Relaxed structures: Fm-3m InTe(100) on P63/mmc Tm(10-11)

8 cells of InTe(100) on 7 of Tm(10-11), with [010] along [10-1-2]; the film is strained by +1.5% and +0.2% in the plane and −0.3% along its normal. The learned potential PET-MAD placed the film on the substrate, for up to three pairs of terminations. DFT then relaxed up to 6 Å on each side of the interface, with the rest of the substrate held and the rest of the film rigid, and the same atoms of each slab alone.

The interface (32 In, 32 Te and 70 Tm atoms), relaxed in r2SCAN+rVV10:
134
Lattice="0 12.5851 0 -12.4175 -6.2926 0 0 0 38.4" pbc="T T F"
Tm -12.412 -5.279 7.54
Tm -10.638 1.013 7.54
Tm -7.091 1.013 7.54
Tm -3.543 1.013 7.54
Tm -8.864 7.306 7.54
Tm -5.317 7.306 7.54
Tm -1.769 7.306 7.54
Tm -8.871 -1.91 7.976
Tm -5.323 -1.91 7.976
Tm -10.645 4.383 7.976
Tm -7.097 4.383 7.976
Tm -3.549 4.383 7.976
Tm -0.001 4.383 7.976
Tm -1.775 10.675 7.976
Tm -10.642 -3.804 10.197
Tm -12.416 2.489 10.197
Tm -8.868 2.489 10.197
Tm -5.32 2.489 10.197
Tm -1.772 2.489 10.197
Tm -7.094 8.781 10.197
Tm -3.546 8.781 10.197
Tm -10.646 -0.426 10.664
Tm -7.098 -0.427 10.664
Tm -3.55 -0.426 10.664
Tm -8.872 5.866 10.664
Tm -5.324 5.866 10.664
Tm -1.776 5.866 10.664
Tm -0.002 12.159 10.664
Tm -8.87 -2.302 13.038
Tm -5.322 -2.302 13.038
Tm -10.644 3.99 13.038
Tm -7.096 3.99 13.038
Tm -3.548 3.99 13.038
Tm 0 3.99 13.038
Tm -1.774 10.283 13.038
Tm -10.644 -5.199 13.485
Tm -8.87 1.094 13.485
Tm -5.322 1.094 13.485
Tm -1.774 1.094 13.485
Tm -7.096 7.386 13.485
Tm -3.548 7.386 13.485
Tm 0 7.386 13.485
Tm -10.664 -0.797 15.805
Tm -7.095 -0.798 15.756
Tm -3.549 -0.796 15.757
Tm -12.402 5.498 15.796
Tm -8.872 5.523 15.776
Tm -5.323 5.518 15.769
Tm -1.775 5.527 15.769
Tm -12.37 -3.738 16.131
Tm -8.817 -3.749 16.124
Tm -10.7 2.553 16.138
Tm -7.138 2.585 16.079
Tm -3.512 2.592 16.085
Tm -1.822 8.832 16.129
Tm -5.32 8.797 16.199
Tm -5.322 0.721 18.33
Tm -8.818 0.73 18.383
Tm -1.836 0.733 18.376
Tm -0.024 7.042 18.518
Tm -10.627 7.057 18.497
Tm -5.343 3.96 18.623
Tm -7.103 6.908 18.606
Tm -3.542 6.901 18.611
Tm -9.147 4.063 18.718
Tm -1.504 4.052 18.698
Tm -10.363 -2.217 18.807
Tm -7.018 -2.195 18.788
Tm -3.607 10.395 18.789
Tm -0.262 10.367 18.803
Te -8.531 -3.982 20.833
Te -2.07 8.6 20.82
Te -5.302 -0.8 21.01
Te -8.301 2.286 21.047
Te -11.368 5.486 21.049
In -5.305 8.662 21.023
In -11.73 -3.988 21.136
Te -11.643 -0.802 21.061
In -11.27 2.312 21.119
Te -2.268 2.288 21.062
Te -5.299 5.678 21.056
In -8.481 -0.778 21.205
In -2.114 -0.777 21.202
In -5.277 2.309 21.263
In -8.321 5.524 21.284
In -2.275 5.52 21.284
Te -5.302 8.64 23.936
Te -11.51 -3.947 24.045
Te -11.499 2.34 24.027
Te -8.432 -0.815 24.062
Te -2.172 -0.807 24.057
Te -5.289 2.339 24.134
Te -8.373 5.49 24.15
In -8.406 -3.947 24.246
Te -2.213 5.491 24.15
In -2.189 8.642 24.24
In -11.524 -0.8 24.328
In -5.297 -0.822 24.303
In -8.405 2.339 24.317
In -2.184 2.338 24.325
In -11.483 5.483 24.322
In -5.293 5.492 24.333
Te -8.396 -3.944 27.352
Te -11.501 -0.798 27.352
Te -5.292 -0.798 27.352
Te -8.396 2.349 27.352
Te -2.188 2.349 27.352
Te -11.501 5.495 27.352
Te -5.292 5.495 27.352
Te -2.188 8.641 27.352
In -11.502 -3.943 27.528
In -8.398 -0.797 27.528
In -2.189 -0.797 27.528
In -11.502 2.349 27.528
In -5.293 2.349 27.528
In -8.398 5.496 27.528
In -2.189 5.496 27.528
In -5.293 8.642 27.528
In -8.4 -3.944 30.363
In -11.505 -0.797 30.363
In -5.296 -0.797 30.363
In -8.4 2.349 30.363
In -2.192 2.349 30.363
In -11.505 5.495 30.363
In -5.296 5.495 30.363
In -2.192 8.641 30.363
Te -11.505 -3.942 30.626
Te -8.401 -0.796 30.626
Te -2.192 -0.796 30.626
Te -11.505 2.35 30.626
Te -5.297 2.35 30.626
Te -8.401 5.496 30.626
Te -2.192 5.496 30.626
Te -5.297 8.643 30.626

The strained slab of Fm-3m InTe(100) alone (32 In and 32 Te atoms), relaxed in r2SCAN+rVV10:
64
Lattice="0 12.5851 0 -12.4175 -6.2926 0 0 0 23.04" pbc="T T F"
Te -8.406 -3.982 6.703
Te -11.511 -0.836 6.703
Te -5.302 -0.836 6.703
Te -8.406 2.311 6.703
Te -2.197 2.311 6.703
Te -11.511 5.457 6.703
Te -5.302 5.457 6.703
Te -2.197 8.603 6.703
In -11.511 -3.982 6.993
In -8.406 -0.835 6.993
In -2.197 -0.835 6.993
In -11.511 2.311 6.993
In -5.302 2.311 6.993
In -8.406 5.457 6.993
In -2.197 5.457 6.993
In -5.302 8.603 6.993
In -8.407 -3.981 9.797
In -11.512 -0.835 9.797
In -5.303 -0.835 9.797
In -8.407 2.311 9.797
In -2.199 2.311 9.797
In -11.512 5.458 9.797
In -5.303 5.457 9.797
In -2.199 8.604 9.797
Te -11.512 -3.981 9.966
Te -8.407 -0.835 9.966
Te -2.199 -0.835 9.966
Te -11.512 2.311 9.966
Te -5.303 2.311 9.966
Te -8.407 5.458 9.966
Te -2.199 5.458 9.966
Te -5.303 8.604 9.966
Te -8.409 -3.978 13.051
Te -11.514 -0.831 13.051
Te -5.305 -0.831 13.051
Te -8.409 2.315 13.051
Te -2.201 2.315 13.051
Te -11.514 5.461 13.051
Te -5.305 5.461 13.051
Te -2.201 8.608 13.051
In -11.515 -3.977 13.227
In -8.411 -0.831 13.227
In -2.202 -0.831 13.227
In -11.515 2.316 13.227
In -5.307 2.316 13.227
In -8.411 5.462 13.227
In -2.202 5.462 13.227
In -5.307 8.608 13.227
In -8.413 -3.978 16.061
In -11.518 -0.831 16.061
In -5.309 -0.831 16.061
In -8.413 2.315 16.061
In -2.205 2.315 16.061
In -11.518 5.461 16.061
In -5.309 5.461 16.061
In -2.205 8.608 16.061
Te -11.518 -3.976 16.325
Te -8.414 -0.83 16.325
Te -2.205 -0.83 16.325
Te -11.518 2.316 16.325
Te -5.31 2.316 16.325
Te -8.414 5.463 16.325
Te -2.205 5.463 16.325
Te -5.31 8.609 16.325
